Relaxed point defects in Cu2Al2Te3S (C2)

Each is one defect in a periodic cell, named by the atoms that it adds and removes. Nearby atoms may have rearranged, and its site needn't be the most stable one. Unless it was free, the lattice is the bulk crystal's, which may come from another functional.

Te in place of one Cu atom (Al12Cu11S6Te19, charge +1), loosely relaxed in r2SCAN+rVV10:
48
Lattice="3.854 -8.7367 5.2403 3.854 8.7367 5.2403 -5.17 0 10.4581" pbc="T T T"
Te -0.229 0.533 4.037
Te 1.232 4.226 4.02
Te 1.43 -1.804 4.054
Te 3.815 1.293 5.247
Cu 2.044 3.004 6.114
Cu 2.011 -3.07 6.233
Te 0.129 1.403 6.74
S 2.306 -7.016 7.248
Al 4.358 -0.333 7.229
Al 4.335 5.527 7.232
Al 4.409 -6.074 7.289
S 2.575 -1.633 7.897
S 2.557 4.291 7.904
Al 0.607 -6.043 8.411
Al 0.749 5.578 8.533
Al 0.77 -0.416 8.56
Te 5.042 1.296 9.128
Te -1.383 -1.667 9.235
Te -1.333 4.176 9.213
Cu -3.282 0.004 9.604
Cu 3.139 2.914 9.63
Cu 3.135 -2.921 9.689
Te 1.264 -4.541 10.464
Te 1.275 1.314 10.484
Te 1.234 7.061 10.61
Cu 5.765 -0.065 11.151
Cu -0.601 -2.924 11.32
Cu -0.611 2.9 11.318
Te -2.563 1.287 11.686
Te 3.756 4.24 11.726
Te 3.874 -1.639 11.773
Al 1.698 -6.104 12.517
Al 1.806 -0.267 12.512
Al 1.639 5.468 12.562
S -0.065 -7.415 13.1
S 0.009 -1.571 13.051
S -0.104 4.141 13.168
Al -1.767 -0.257 13.631
Al -1.853 -6.092 13.697
Al -1.851 5.53 13.679
Te 2.5 1.252 14.503
Cu 0.614 -2.887 14.801
Cu 0.55 2.853 14.933
Te -1.234 -4.445 15.665
Te -1.309 7.157 15.696
Cu 3.251 -0.033 16.588
Te 1.299 -1.646 16.949
Te 1.287 4.213 16.971

Te in place of one Cu atom (Al12Cu11S6Te19, charge +2, atomic moments summing to 0.7 μB), loosely relaxed in r2SCAN+rVV10:
48
Lattice="3.854 -8.7367 5.2403 3.854 8.7367 5.2403 -5.17 0 10.4581" pbc="T T T"
Te -0.834 -0.318 3.575
Te 1.43 -1.917 4.005
Te 1.25 4.225 4.066
Te 3.842 1.339 5.265
Cu 1.913 2.852 6.145
Cu 2.005 -2.987 6.298
Te 0.007 1.213 6.534
Al 4.45 -5.86 7.218
Al 4.366 5.398 7.183
S 2.395 -6.805 7.299
Al 4.4 -0.262 7.27
S 2.593 -1.534 7.913
S 2.548 4.202 7.884
Al 0.66 -5.897 8.464
Al 0.767 -0.265 8.519
Al 0.717 5.47 8.456
Te -1.359 4.153 9.244
Te -1.326 -1.607 9.304
Te 5.133 1.235 9.274
Cu 3.154 -2.893 9.64
Cu -3.263 0.02 9.621
Cu 3.192 2.869 9.631
Te 1.287 -4.449 10.54
Te 1.275 1.365 10.51
Te 1.095 7.081 10.571
Cu -0.628 -2.927 11.382
Cu -0.649 2.88 11.368
Cu 5.92 -0.11 11.465
Te -2.635 1.299 11.749
Te 3.767 4.293 11.704
Te 3.871 -1.645 11.76
Al 1.803 -6.136 12.506
Al 1.809 -0.227 12.51
Al 1.746 5.547 12.648
S -0.02 -7.381 13.135
S -0.005 -1.512 13.062
S -0.06 4.229 13.113
Al -1.828 -6.097 13.717
Al -1.792 -0.224 13.688
Al -1.848 5.539 13.681
Te 2.576 1.295 14.484
Cu 0.651 -2.834 14.772
Cu 0.573 2.856 14.818
Te -1.243 -4.33 15.612
Te -1.244 7.12 15.693
Cu 3.193 0.051 16.635
Te 1.31 -1.635 16.947
Te 1.321 4.119 16.923

Te in place of one Al atom (Al11Cu12S6Te19, charge +1), loosely relaxed in r2SCAN+rVV10:
48
Lattice="3.854 -8.7367 5.2403 3.854 8.7367 5.2403 -5.17 0 10.4581" pbc="T T T"
Te 1.247 -1.578 3.976
Te 1.311 4.32 4.062
Cu -0.755 -0.062 4.504
Te 3.793 1.329 5.266
Cu 1.975 -2.884 6.072
Cu 1.945 2.967 6.108
Te 0.018 1.314 6.499
Te 4.288 -6.318 7.21
Al 4.363 -0.262 7.284
Al 4.385 5.57 7.268
S 2.557 -1.562 7.849
S 2.588 4.274 7.862
S 2.083 -7.724 8.063
Al 0.764 -0.257 8.442
Al 0.777 5.56 8.443
Al 0.568 -6.149 8.507
Te -1.311 -1.626 9.195
Te 5.128 1.304 9.238
Te -1.304 4.206 9.195
Cu 3.119 -2.941 9.581
Cu -3.228 0.02 9.601
Cu 3.21 2.958 9.607
Te 1.252 -4.522 10.455
Te 1.362 1.326 10.461
Te 1.213 7.116 10.515
Cu -0.595 -2.91 11.289
Cu 5.763 -0.041 11.331
Cu -0.42 3.017 11.277
Te -2.231 1.278 11.585
Te 3.837 -1.684 11.693
Te 3.907 4.195 11.741
Al 1.777 -6.096 12.489
Al 1.789 -0.29 12.495
Al 1.814 5.533 12.492
S -0.021 -7.39 13.088
S -0.019 -1.584 13.051
S 0.009 4.272 13.115
Al -1.831 -6.094 13.629
Al -1.791 -0.273 13.679
Al -1.757 5.619 13.671
Te 2.349 1.267 14.496
Cu 0.658 -2.852 14.804
Cu 0.46 2.93 14.896
Te -1.291 -4.327 15.548
Te -1.292 7.208 15.72
Cu 3.215 0.029 16.568
Te 1.293 4.229 16.938
Te 1.278 -1.604 16.965

Cu in place of one S atom (Al12Cu13S5Te18, charge +1), relaxed in r2SCAN+rVV10:
48
Lattice="3.854 -8.7367 5.2403 3.854 8.7367 5.2403 -5.17 0 10.4581" pbc="T T T"
Te 1.269 -1.622 3.947
Te 1.213 4.216 3.955
Cu -0.632 -0.193 4.673
Te 3.855 -4.497 5.291
Cu 1.984 -2.885 6.09
Cu 1.978 2.99 6.054
Te 0.038 1.371 6.513
Al 4.358 -0.237 7.247
Al 4.249 -6.193 7.313
Al 4.368 5.535 7.251
Cu 2.541 -7.857 7.808
S 2.563 -1.53 7.852
S 2.563 4.261 7.856
Al 0.871 -6.189 8.41
Al 0.769 -0.234 8.456
Al 0.759 5.536 8.468
Te -1.314 -1.588 9.215
Te 5.084 1.369 9.192
Te -1.36 4.228 9.221
Cu 3.136 -2.887 9.612
Cu -3.226 0.056 9.598
Cu 3.146 2.991 9.66
Te 1.265 -4.498 10.426
Te 1.283 1.363 10.49
Te 1.211 7.151 10.502
Cu 5.739 -0.261 10.966
Cu -0.601 -2.879 11.31
Cu -0.604 2.934 11.313
Te -2.58 1.333 11.705
Te 3.837 -1.634 11.768
Te 3.916 4.216 11.756
Al 1.76 -6.054 12.485
Al 1.762 -0.23 12.528
Al 1.811 5.542 12.532
S -0.021 -7.374 13.083
S -0.025 -1.565 13.086
S -0.019 4.258 13.081
Al -1.813 -0.231 13.642
Al -1.849 5.536 13.636
Al -1.802 -6.055 13.69
Te 2.532 1.33 14.468
Cu 0.553 -2.881 14.862
Cu 0.563 2.94 14.856
Te -1.326 1.365 15.678
Te -1.23 7.142 15.663
Cu 3.192 0.046 16.569
Te 1.275 -1.593 16.955
Te 1.317 4.227 16.955

Cu in place of one S atom (Al12Cu13S5Te18, charge -1), relaxed in r2SCAN+rVV10:
48
Lattice="3.854 -8.7367 5.2403 3.854 8.7367 5.2403 -5.17 0 10.4581" pbc="T T T"
Te 1.076 -1.463 3.939
Cu -1.89 0.602 4.947
Te 3.741 1.287 5.256
Cu 1.902 -2.868 5.997
Cu 1.897 3.004 5.984
Te 0 1.312 6.529
Al 4.238 -6.405 6.932
Al 4.371 -0.306 7.249
Al 4.35 5.549 7.321
S 2.572 -1.609 7.846
S 2.565 4.193 7.842
Cu 2.611 -7.796 7.972
Al 0.775 -0.303 8.446
Al 0.774 5.539 8.364
Al 0.871 -6.37 8.757
Te 4.982 -4.664 9.022
Te -1.358 -1.609 9.185
Te 5.141 1.328 9.159
Te -1.306 4.239 9.204
Cu -3.357 0.017 9.631
Cu 3.229 -2.868 9.697
Cu 3.225 2.991 9.698
Te 1.383 1.286 10.45
Te 1.248 -4.398 10.537
Te 1.274 6.928 10.546
Cu 6.788 0.532 10.94
Cu -0.466 2.906 11.224
Cu -0.65 -2.843 11.32
Te -2.408 1.307 11.636
Te 4.052 -1.467 11.752
Te 3.999 4.07 11.9
Al 1.772 -6.046 12.497
Al 1.834 -0.293 12.528
Al 1.854 5.381 12.583
S -0.018 -7.372 13.078
S -0.02 -1.551 13.085
S -0.025 4.156 13.08
Al -1.808 -6.033 13.632
Al -1.876 -0.291 13.629
Al -1.894 5.398 13.593
Te 2.36 1.309 14.519
Cu 0.611 -2.856 14.847
Cu 0.416 2.904 14.932
Te -1.298 -4.416 15.621
Te -1.286 6.969 15.609
Cu 3.36 0.013 16.506
Te 1.264 4.252 16.938
Te 1.34 -1.607 16.969

Cu in place of one S atom (Al12Cu13S5Te18, charge -3), loosely relaxed in r2SCAN+rVV10:
48
Lattice="3.854 -8.7367 5.2403 3.854 8.7367 5.2403 -5.17 0 10.4581" pbc="T T T"
Al 0.16 2.077 2.803
Te 1.261 -1.639 4.041
Te 1.285 4.276 3.984
Cu -0.582 0.179 4.328
Te 3.767 7.328 5.266
Cu 1.971 -3.136 6.083
Cu 1.986 2.995 6.076
Cu 2.275 -6.019 6.523
Te 0.061 1.348 6.597
Al 4.299 -0.284 7.202
Al 4.346 5.665 7.242
S 2.513 -1.6 7.822
S 2.553 4.363 7.841
Al 1.58 -7.578 8.206
Al 0.759 5.673 8.444
Al 0.76 -0.261 8.505
Te 5.019 1.39 9.072
Te -1.373 -1.575 9.217
Te -1.298 4.264 9.231
Cu 3.019 -3.021 9.594
Cu 3.088 3.059 9.649
Cu -3.286 0.107 9.663
Te 1.198 -4.694 10.31
Te 1.242 1.352 10.517
Te 1.306 7.224 10.522
Cu -0.52 -2.981 11.225
Cu 5.587 0.182 11.262
Cu -0.684 2.939 11.381
Te 3.753 -1.661 11.647
Te -2.71 1.394 11.81
Te 3.813 4.127 11.834
Al 1.767 -5.979 12.446
Al 1.801 5.553 12.47
Al 1.77 -0.244 12.573
S -0.054 -1.572 13.004
S -0.024 -7.325 13.085
S -0.022 4.291 13.128
Al -1.86 -0.275 13.588
Al -1.817 -5.984 13.664
Al -1.827 5.616 13.726
Te 2.668 1.336 14.385
Cu 0.61 -2.806 14.793
Cu 0.612 2.877 14.823
Te -1.326 1.32 15.629
Te -1.168 -4.515 15.676
Cu 3.22 0.083 16.537
Te 1.246 4.271 16.903
Te 1.29 -1.571 16.962

Cu in place of one S atom (Al12Cu13S5Te18, charge -2, atomic moments summing to 0.5 μB), loosely relaxed in r2SCAN+rVV10:
48
Lattice="3.854 -8.7367 5.2403 3.854 8.7367 5.2403 -5.17 0 10.4581" pbc="T T T"
Al 0.166 1.97 2.737
Te 1.243 -1.617 4.04
Te 1.22 4.194 3.958
Cu -0.627 0.211 4.321
Te 3.75 7.271 5.254
Cu 1.965 -3.099 6.085
Cu 1.992 2.991 6.072
Cu 2.247 -6.058 6.446
Te 0.071 1.343 6.599
Al 4.308 -0.27 7.196
Al 4.349 5.647 7.255
S 2.531 -1.584 7.832
S 2.556 4.337 7.847
Al 1.493 -7.445 8.263
Al 0.764 5.645 8.441
Al 0.766 -0.259 8.513
Te 5.03 1.388 9.084
Te -1.367 -1.575 9.223
Te -1.308 4.258 9.23
Cu 3.055 -2.99 9.607
Cu -3.315 0.067 9.645
Cu 3.099 3.047 9.667
Te 1.226 -4.669 10.316
Te 1.24 1.356 10.531
Te 1.311 7.25 10.478
Cu -0.515 -2.967 11.239
Cu 5.631 0.212 11.311
Cu -0.693 2.934 11.379
Te 3.812 -1.615 11.67
Te -2.72 1.356 11.787
Te 3.819 4.141 11.847
Al 1.778 -5.989 12.444
Al 1.821 5.59 12.463
Al 1.771 -0.247 12.573
S -0.044 -1.583 13.026
S -0.017 -7.333 13.083
S -0.024 4.322 13.092
Al -1.852 -0.28 13.602
Al -1.812 -5.995 13.659
Al -1.877 5.566 13.707
Te 2.67 1.338 14.401
Cu 0.609 -2.813 14.818
Cu 0.627 2.936 14.808
Te -1.294 1.342 15.619
Te -1.193 -4.526 15.699
Cu 3.218 0.067 16.548
Te 1.266 4.278 16.913
Te 1.288 -1.576 16.968

Cu in place of one S atom (Al12Cu13S5Te18, charge -4, atomic moments summing to 0.5 μB), loosely relaxed in r2SCAN+rVV10:
48
Lattice="3.854 -8.7367 5.2403 3.854 8.7367 5.2403 -5.17 0 10.4581" pbc="T T T"
Al 0.076 1.727 2.459
Te 1.21 4.112 3.835
Te 1.277 -1.694 4.03
Cu -0.79 0.077 4.022
Te 3.792 1.311 5.199
Te 3.807 7.228 5.227
Cu 1.898 2.985 6.021
Cu 1.99 -3.162 6.094
Te 0.01 1.255 6.482
Cu 2.222 -5.757 6.63
Al 4.335 5.62 7.235
Al 4.318 -0.238 7.262
S 2.547 -1.622 7.838
S 2.533 4.299 7.807
Al 0.76 -0.288 8.437
Al 0.757 5.622 8.412
Al 1.525 -6.866 8.631
Te -1.374 -1.612 9.186
Te 5.112 1.292 9.245
Te -1.305 4.239 9.187
Cu -3.289 0.058 9.601
Cu 3.156 2.977 9.586
Cu 3.175 -2.962 9.67
Te 1.189 -4.488 10.439
Te 1.225 7.232 10.442
Te 1.294 1.298 10.46
Cu -0.635 -2.901 11.33
Cu -0.591 2.892 11.274
Te 3.94 -1.519 11.706
Te -2.595 1.341 11.709
Te 3.721 4.173 11.768
Cu 6.053 0.279 11.975
Al 1.78 -6.023 12.421
Al 1.728 5.588 12.417
Al 1.823 -0.229 12.564
S -0.028 -7.338 13.048
S -0.057 4.261 13.034
S -0.014 -1.525 13.055
Al -1.871 -0.277 13.586
Al -1.84 -6.028 13.673
Al -1.876 5.51 13.743
Te 2.558 1.407 14.401
Cu 0.626 -2.798 14.828
Cu 0.515 2.908 14.8
Te -1.138 -4.531 15.656
Cu 3.159 0.095 16.503
Te 1.217 4.226 16.91
Te 1.281 -1.585 16.998

Cu in place of one Te atom (Al12Cu13S6Te17, charge -3), loosely relaxed in r2SCAN+rVV10:
48
Lattice="3.854 -8.7367 5.2403 3.854 8.7367 5.2403 -5.17 0 10.4581" pbc="T T T"
Te 1.248 -1.667 3.899
Al 2.327 5.487 3.95
Cu -0.68 -0.007 4.4
Te 3.898 -4.611 5.32
Cu 2.803 3.703 5.545
Cu 2.007 -2.965 5.977
Te 0.136 1.474 6.358
Al 4.304 5.568 7.075
Al 4.442 -0.396 7.195
Al 4.283 -6.089 7.677
S 2.502 -1.516 7.715
S 2.42 -7.549 7.818
S 2.588 4.258 7.884
Al 0.75 -0.17 8.329
Al 0.764 5.541 8.434
Al 0.75 -6.187 8.486
Te -1.293 -1.597 9.136
Te 5.098 1.279 9.132
Cu 3.827 -2.565 9.209
Te -1.327 4.171 9.202
Cu 4.492 -4.846 9.585
Cu -3.191 0.1 9.606
Cu 3.17 2.908 9.647
Te 1.462 -4.495 10.384
Te 1.28 1.302 10.469
Te 1.307 7.102 10.484
Cu -0.506 -2.934 11.218
Cu 5.716 -0.042 11.262
Cu -0.554 2.94 11.374
Te 3.785 -1.665 11.721
Te -2.588 1.365 11.759
Te 3.921 4.161 11.765
Al 1.809 -6.107 12.438
Al 1.766 -0.286 12.544
Al 1.751 5.43 12.504
S -0.012 -7.4 13.024
S -0.026 -1.626 13.085
S -0.025 4.281 13.106
Al -1.833 -0.287 13.612
Al -1.804 -6.072 13.686
Te 2.47 1.257 14.536
Cu 0.506 2.947 14.85
Cu 0.553 -2.927 14.919
Te -1.319 1.25 15.67
Te -1.304 7.323 15.675
Cu 3.191 -0.15 16.596
Te 1.324 4.231 16.937
Te 1.33 -1.854 17.134

Cu in place of one Te atom (Al12Cu13S6Te17, charge -2, atomic moments summing to 0.4 μB), relaxed in r2SCAN+rVV10:
48
Lattice="3.854 -8.7367 5.2403 3.854 8.7367 5.2403 -5.17 0 10.4581" pbc="T T T"
Te 1.399 -1.811 4.073
Te 1.334 4.162 4.09
Cu -0.573 -0.138 4.369
Cu 3.839 -4.361 5.237
Te 3.855 7.222 5.24
Cu 2.032 2.888 6.182
Te 0.09 -4.495 6.533
Te 0.045 1.273 6.472
Cu 2.536 -3.644 7.125
Al 3.975 -5.696 7.179
Al 4.402 5.591 7.237
Al 4.478 -0.207 7.337
S 2.569 -7.432 7.928
S 2.617 -1.455 7.935
S 2.586 4.306 7.886
Al 0.76 -6.149 8.445
Al 0.735 5.558 8.436
Al 0.773 -0.218 8.48
Te -1.33 -1.577 9.221
Te 5.305 1.453 9.184
Cu 3.203 -2.966 9.6
Cu -3.256 0.098 9.624
Cu 3.255 2.941 9.62
Te 1.268 -4.519 10.466
Te 1.266 1.456 10.465
Te 1.27 7.155 10.47
Cu -0.663 -2.959 11.329
Cu 5.789 0.095 11.311
Cu -0.72 2.944 11.306
Te 3.86 -1.577 11.709
Te -2.782 1.469 11.745
Al 1.775 -6.144 12.49
Al 1.758 -0.217 12.452
Al 1.799 5.557 12.499
S -0.031 -7.424 13.014
S -0.094 -1.443 12.994
S -0.048 4.304 13.045
Al -1.957 -0.197 13.597
Al -1.862 5.597 13.694
Al -1.449 -5.695 13.761
Cu -0.018 -3.627 13.819
Te 2.435 -4.484 14.398
Te 2.492 1.266 14.464
Cu 0.511 2.89 14.749
Te -1.313 1.297 15.695
Cu 3.119 -0.128 16.576
Te 1.213 4.162 16.843
Te 1.145 -1.801 16.862

Cu in place of one Te atom (Al12Cu13S6Te17, charge -4, atomic moments summing to 0.4 μB), loosely relaxed in r2SCAN+rVV10:
48
Lattice="3.854 -8.7367 5.2403 3.854 8.7367 5.2403 -5.17 0 10.4581" pbc="T T T"
Te 1.212 -1.778 3.745
Al 2.255 5.526 4.029
Cu -0.628 -0.067 4.383
Te 3.86 -4.621 5.323
Cu 2.727 3.716 5.571
Cu 1.975 -2.921 5.911
Te 0.14 1.433 6.368
Al 4.201 5.302 6.747
Al 4.418 -0.337 7.163
Al 4.312 -6.048 7.69
S 2.489 -1.485 7.667
S 2.464 -7.551 7.825
S 2.469 4.243 8.017
Al 0.719 -0.188 8.33
Al 0.807 -6.176 8.476
Al 0.723 5.547 8.521
Te 5.076 1.315 9.115
Cu 3.756 -2.55 9.194
Te -1.277 -1.628 9.198
Te -1.382 4.172 9.224
Cu 4.392 -4.823 9.626
Cu -3.169 0.118 9.598
Cu 3.122 2.891 9.715
Te 1.651 -4.481 10.328
Te 1.259 1.273 10.487
Te 1.303 7.13 10.549
Cu -0.332 -2.946 11.247
Cu 5.73 0.004 11.249
Cu -0.562 2.935 11.382
Te -2.33 -4.511 11.674
Te 3.815 -1.644 11.771
Te -2.586 1.358 11.774
Te 3.921 4.177 11.785
Al 1.829 -6.087 12.43
Al 1.748 5.432 12.543
Al 1.784 -0.281 12.563
S 0.019 -7.392 13.02
S -0.003 -1.614 13.108
S -0.03 4.277 13.114
Al -1.875 -0.33 13.626
Al -1.782 -6.071 13.666
Te 2.524 1.27 14.532
Cu 0.511 -2.93 14.949
Cu 0.565 2.97 14.857
Te -1.316 1.296 15.625
Te -1.303 7.38 15.62
Cu 3.171 -0.146 16.617
Te 1.29 -1.831 17.135

Cu in place of one Al atom (Al11Cu13S6Te18, charge -2), relaxed in r2SCAN+rVV10:
48
Lattice="3.854 -8.7367 5.2403 3.854 8.7367 5.2403 -5.17 0 10.4581" pbc="T T T"
Te 1.244 4.166 3.939
Te 1.246 -1.595 3.977
Cu -0.735 0.016 4.372
Te 3.821 1.306 5.23
Te 3.884 -4.518 5.287
Cu 2.012 -2.917 6.042
Cu 1.964 2.983 6.069
Te 0.028 1.303 6.483
Cu 4.303 -6.117 7.289
Al 4.378 -0.275 7.252
Al 4.368 5.587 7.265
S 2.568 -1.575 7.842
S 2.538 -7.425 7.855
S 2.58 4.268 7.872
Al 0.793 -6.181 8.431
Al 0.769 -0.275 8.432
Al 0.756 5.544 8.443
Te -1.333 -1.61 9.201
Te 5.125 1.292 9.211
Te -1.324 4.198 9.224
Cu 3.195 -2.93 9.593
Cu -3.242 0.067 9.648
Cu 3.187 2.926 9.634
Te 1.267 -4.521 10.453
Te 1.294 1.322 10.463
Te 1.261 7.132 10.488
Cu -0.612 -2.915 11.306
Cu -0.62 2.884 11.346
Cu 5.791 0.001 11.35
Te 3.853 -1.644 11.722
Te -2.607 1.353 11.748
Te 3.897 4.202 11.752
Al 1.782 -6.097 12.499
Al 1.779 -0.286 12.499
Al 1.786 5.524 12.505
S -0.03 -7.378 13.086
S -0.016 -1.582 13.078
S -0.033 4.264 13.094
Al -1.841 -0.245 13.579
Al -1.806 -6.024 13.73
Al -1.882 5.526 13.731
Te 2.483 1.296 14.452
Cu 0.531 -2.934 14.849
Cu 0.526 2.917 14.864
Te -1.301 7.186 15.7
Cu 3.225 0.013 16.562
Te 1.296 -1.635 16.963
Te 1.271 4.211 16.954

Cu in place of one Al atom (Al11Cu13S6Te18, charge -1, atomic moments summing to 0.8 μB), relaxed in r2SCAN+rVV10:
48
Lattice="3.854 -8.7367 5.2403 3.854 8.7367 5.2403 -5.17 0 10.4581" pbc="T T T"
Te 1.266 4.131 3.943
Te 1.253 -1.601 3.968
Cu -0.728 0.011 4.374
Te 3.836 1.322 5.248
Te 3.854 7.18 5.243
Cu 2.01 -2.909 6.046
Cu 1.968 2.963 6.085
Te 0.025 1.296 6.487
Cu 4.295 -6.075 7.254
Al 4.37 -0.279 7.265
Al 4.373 5.57 7.258
S 2.563 -7.43 7.845
S 2.566 -1.596 7.861
S 2.575 4.268 7.872
Al 0.799 -6.186 8.419
Al 0.76 -0.275 8.44
Al 0.758 5.551 8.449
Te -1.341 -1.612 9.228
Te 5.104 1.294 9.223
Te -1.336 4.215 9.213
Cu 3.191 -2.967 9.603
Cu 3.178 2.94 9.642
Cu -3.253 0.054 9.672
Te 1.268 -4.534 10.45
Te 1.284 1.337 10.466
Te 1.258 7.142 10.489
Cu -0.598 -2.929 11.315
Cu -0.606 2.903 11.324
Cu 5.783 -0.001 11.354
Te 3.858 -1.653 11.713
Te -2.598 1.394 11.734
Te 3.898 4.215 11.757
Al 1.777 -6.105 12.506
Al 1.781 -0.282 12.492
Al 1.777 5.537 12.507
S -0.032 -7.39 13.1
S -0.033 -1.557 13.065
S -0.028 4.256 13.093
Al -1.848 -0.223 13.615
Al -1.825 -6.049 13.714
Al -1.871 5.533 13.713
Te 2.502 1.283 14.447
Cu 0.527 -2.913 14.83
Cu 0.552 2.907 14.852
Te -1.284 -4.504 15.711
Cu 3.221 0.01 16.57
Te 1.282 4.197 16.95
Te 1.285 -1.632 16.962

Al in place of one S atom (Al13Cu12S5Te18, charge +3), relaxed in r2SCAN+rVV10:
48
Lattice="3.854 -8.7367 5.2403 3.854 8.7367 5.2403 -5.17 0 10.4581" pbc="T T T"
Te 1.282 -1.623 3.916
Te 1.215 4.26 3.951
Cu -0.639 -0.243 4.65
Te 3.853 -4.434 5.245
Te 3.812 1.392 5.21
Cu 1.951 3.001 6.036
Cu 1.992 -2.856 6.091
Te 0.013 1.382 6.449
Al 4.45 -6.07 7.211
Al 4.361 -0.202 7.233
Al 4.362 5.528 7.22
Al 2.488 -7.998 7.767
S 2.559 -1.488 7.832
S 2.554 4.261 7.828
Al 0.754 -0.2 8.419
Al 0.63 -6.045 8.468
Al 0.751 5.524 8.459
Te -1.317 -1.569 9.195
Te 5.09 1.391 9.199
Te -1.388 4.243 9.203
Cu 3.126 -2.853 9.572
Cu -3.225 0.078 9.564
Cu 3.149 3.006 9.631
Te 1.25 -4.427 10.433
Te 1.296 1.391 10.45
Te 1.161 7.184 10.47
Cu 5.718 -0.324 10.902
Cu -0.623 -2.839 11.295
Cu -0.558 2.973 11.27
Te -2.487 1.335 11.64
Te 3.898 4.27 11.705
Te 3.81 -1.635 11.764
Al 1.749 -6.039 12.462
Al 1.724 -0.195 12.494
Al 1.793 5.586 12.513
S -0.025 -7.363 13.06
S -0.033 -1.548 13.065
S -0.022 4.281 13.052
Al -1.799 -0.202 13.631
Al -1.843 5.568 13.606
Al -1.796 -6.039 13.667
Te 2.412 1.333 14.497
Cu 0.554 -2.843 14.834
Cu 0.491 2.987 14.853
Te -1.199 7.166 15.642
Cu 3.175 0.065 16.561
Te 1.263 -1.577 16.931
Te 1.328 4.24 16.929

Al in place of one S atom (Al13Cu12S5Te18, charge -1), relaxed in r2SCAN+rVV10:
48
Lattice="3.854 -8.7367 5.2403 3.854 8.7367 5.2403 -5.17 0 10.4581" pbc="T T T"
Te 1.354 -1.705 3.973
Te 1.275 4.273 3.956
Cu -0.714 -0.383 4.467
Te 3.755 1.335 5.33
Cu 2.032 -2.94 6.116
Cu 1.874 2.973 6.08
Te -0.069 1.29 6.34
Al 4.395 -6.086 7.224
Al 4.383 -0.24 7.348
Al 4.372 5.535 7.258
Al 2.566 -7.671 7.846
S 2.558 -1.543 7.85
S 2.563 4.252 7.853
Al 0.737 -0.236 8.358
Al 0.748 5.532 8.443
Al 0.735 -6.096 8.496
Te -1.327 -1.581 9.192
Te -1.324 4.181 9.193
Te 5.19 1.277 9.369
Cu 3.092 -2.941 9.579
Cu -3.2 0.113 9.63
Cu 3.259 2.973 9.624
Te 1.372 1.337 10.376
Te 1.158 -4.41 10.501
Te 1.116 7.108 10.514
Cu 5.841 -0.385 11.257
Cu -0.459 2.922 11.255
Cu -0.691 -2.834 11.369
Te 3.765 -1.709 11.729
Te -2.412 1.37 11.712
Te 3.863 4.265 11.753
Al 1.742 -6.056 12.439
Al 1.777 -0.204 12.492
Al 1.757 5.542 12.506
S -0.024 -7.37 13.082
S -0.024 -1.49 13.083
S -0.02 4.219 13.078
Al -1.795 -6.062 13.73
Al -1.823 -0.202 13.673
Al -1.791 5.546 13.655
Te 2.365 1.369 14.455
Cu 0.641 -2.837 14.794
Cu 0.416 2.931 14.91
Te -1.162 7.112 15.649
Te -1.208 -4.411 15.665
Cu 3.152 0.109 16.535
Te 1.277 -1.583 16.97
Te 1.276 4.182 16.979

Al in place of one S atom (Al13Cu12S5Te18, charge -3), relaxed in r2SCAN+rVV10:
48
Lattice="3.854 -8.7367 5.2403 3.854 8.7367 5.2403 -5.17 0 10.4581" pbc="T T T"
Te 1.257 4.266 3.906
Te 1.37 -1.682 4.013
Cu -0.555 -0.105 4.602
Te 3.739 1.357 5.196
Cu 2.06 -2.989 6.11
Cu 1.934 3.073 6.052
Te 0.052 1.378 6.536
Al 4.334 -0.215 7.207
Al 4.354 5.68 7.23
Al 4.149 -6.276 7.358
Al 2.513 -8.017 7.829
S 2.553 -1.536 7.827
S 2.559 4.38 7.831
Al 0.923 -6.238 8.308
Al 0.757 5.676 8.431
Al 0.776 -0.214 8.455
Te 5.059 1.369 9.131
Te -1.346 -1.557 9.169
Te -1.297 4.265 9.188
Cu 3.046 -2.993 9.534
Cu -3.255 0.113 9.596
Cu 3.175 3.059 9.611
Te 1.137 -4.495 10.415
Te 1.365 1.359 10.469
Te 1.24 7.22 10.516
Cu 5.681 -0.145 11.035
Cu -0.535 2.926 11.241
Cu -0.648 -2.846 11.302
Te 3.738 -1.696 11.639
Te -2.499 1.381 11.679
Te 3.837 4.286 11.746
Al 1.765 -6.006 12.433
Al 1.795 -0.221 12.54
Al 1.72 5.562 12.467
S -0.031 -7.311 13.058
S -0.026 -1.519 13.062
S -0.031 4.208 13.058
Al -1.846 -0.22 13.577
Al -1.798 5.544 13.64
Al -1.827 -6.006 13.691
Te 2.42 1.392 14.439
Cu 0.589 -2.848 14.826
Cu 0.457 2.932 14.883
Te -1.299 7.206 15.588
Te -1.2 -4.501 15.708
Cu 3.197 0.12 16.51
Te 1.239 4.265 16.938
Te 1.29 -1.551 16.95

Al in place of one S atom (Al13Cu12S5Te18, charge -2, atomic moments summing to 0.4 μB), loosely relaxed in r2SCAN+rVV10:
48
Lattice="3.854 -8.7367 5.2403 3.854 8.7367 5.2403 -5.17 0 10.4581" pbc="T T T"
Te 1.259 4.279 3.917
Te 1.36 -1.689 3.983
Cu -0.627 -0.256 4.58
Te 3.74 1.361 5.239
Cu 2.044 -2.955 6.107
Cu 1.898 3.036 6.054
Te -0.011 1.347 6.451
Al 4.35 -0.211 7.25
Al 4.355 5.625 7.228
Al 4.272 -6.177 7.278
Al 2.55 -7.863 7.831
S 2.55 -1.522 7.827
S 2.553 4.336 7.825
Al 0.83 -6.176 8.388
Al 0.753 -0.211 8.411
Al 0.748 5.623 8.424
Te -1.346 -1.554 9.175
Te 5.111 1.342 9.214
Te -1.316 4.244 9.18
Cu 3.066 -2.953 9.543
Cu -3.237 0.13 9.605
Cu 3.206 3.04 9.599
Te 1.149 -4.451 10.439
Te 1.37 1.361 10.421
Te 1.17 7.17 10.514
Cu 5.74 -0.255 11.09
Cu -0.5 2.941 11.234
Cu -0.666 -2.832 11.317
Te 3.746 -1.691 11.669
Te -2.453 1.39 11.683
Te 3.85 4.281 11.737
Al 1.749 -6.015 12.432
Al 1.78 -0.207 12.509
Al 1.747 5.562 12.483
S -0.033 -7.325 13.059
S -0.032 -1.499 13.061
S -0.03 4.236 13.052
Al -1.842 -0.204 13.609
Al -1.805 5.558 13.63
Al -1.82 -6.019 13.687
Te 2.386 1.389 14.436
Cu 0.6 -2.834 14.806
Cu 0.435 2.948 14.877
Te -1.238 7.171 15.6
Te -1.216 -4.456 15.68
Cu 3.169 0.127 16.514
Te 1.276 -1.554 16.944
Te 1.251 4.245 16.939
